Relaxed structures: P213 CoSi(110) on P63/mmc MnBi(10-10)

1 cell of CoSi(110) on 1 of MnBi(10-10), with [001] along [1-210]; the film is strained by −2.2% and −3.1% in the plane and +2.3% along its normal. The learned potential PET-MAD placed the film on the substrate, for up to three pairs of terminations. DFT then relaxed up to 6 Å on each side of the interface, with the rest of the substrate held and the rest of the film rigid, and the same atoms of each slab alone.

The interface (8 Bi, 16 Co, 8 Mn and 16 Si atoms), relaxed in r2SCAN+rVV10:
48
Lattice="4.28 0 0 0 5.9977 0 0 0 40.32" pbc="T T F"
Bi 0 1.499 6.786
Mn 2.14 0 8.021
Mn 2.14 2.999 8.021
Bi 0 4.498 9.257
Bi 2.14 1.499 10.492
Mn 0 0 11.728
Mn 0 2.999 11.728
Bi 2.14 4.498 12.963
Bi 0 1.499 14.199
Mn 2.131 3.007 15.449
Mn 2.134 5.983 15.428
Bi 4.262 4.522 16.763
Bi 2.102 1.455 17.89
Mn 4.221 2.887 19.237
Mn 4.22 0.15 19.357
Bi 2.055 4.48 20.106
Si 0.93 1.795 21.369
Co 3.083 1.229 22.018
Si 0.085 5.404 22.059
Co 2.185 4.89 22.73
Co 0.062 3.325 22.92
Si 2.258 2.811 23.512
Co 0.947 0.995 23.567
Si 3.058 0.385 24.187
Si 0.9 4.846 24.58
Si 0.098 2.424 25.142
Co 3.077 4.235 25.174
Co 2.183 1.874 25.805
Co 0.052 0.356 26.098
Co 0.936 3.981 26.729
Si 2.235 5.804 26.745
Si 3.046 3.36 27.348
Si 0.904 1.855 27.737
Co 3.08 1.233 28.327
Si 0.097 5.418 28.311
Co 2.188 4.868 28.966
Co 0.04 3.349 29.225
Co 0.938 0.99 29.868
Si 2.231 2.787 29.907
Si 3.04 0.384 30.492
Si 0.904 4.848 30.857
Co 3.08 4.219 31.39
Si 0.1 2.386 31.58
Co 2.197 1.884 32.118
Co 0.028 0.294 32.318
Co 0.965 3.996 32.962
Si 2.208 5.835 33.027
Si 3.091 3.459 33.551

The strained slab of P213 CoSi(110) alone (16 Co and 16 Si atoms), relaxed in r2SCAN+rVV10:
32
Lattice="4.28 0 0 0 5.9977 0 0 0 25.6" pbc="T T F"
Si 0.934 1.767 6.716
Si 0.036 5.382 7.234
Co 3.086 1.236 7.336
Co 2.127 4.938 7.968
Co 0.028 3.342 8.159
Si 2.222 2.846 8.745
Co 0.918 1.01 8.886
Si 3.027 0.377 9.445
Si 0.879 4.847 9.818
Si 0.065 2.433 10.402
Co 3.057 4.239 10.444
Co 2.153 1.882 11.08
Co 0.026 0.356 11.358
Co 0.915 3.996 11.978
Si 2.213 5.812 12.007
Si 3.022 3.369 12.609
Si 0.881 1.864 12.998
Co 3.056 1.242 13.589
Si 0.073 5.427 13.572
Co 2.164 4.876 14.227
Co 0.017 3.358 14.486
Co 0.914 0.999 15.129
Si 2.207 2.796 15.169
Si 3.016 0.393 15.753
Si 0.88 4.856 16.118
Co 3.057 4.228 16.651
Si 0.076 2.394 16.841
Co 2.174 1.892 17.379
Co 0.004 0.303 17.579
Co 0.941 4.004 18.223
Si 2.184 5.844 18.288
Si 3.067 3.468 18.812
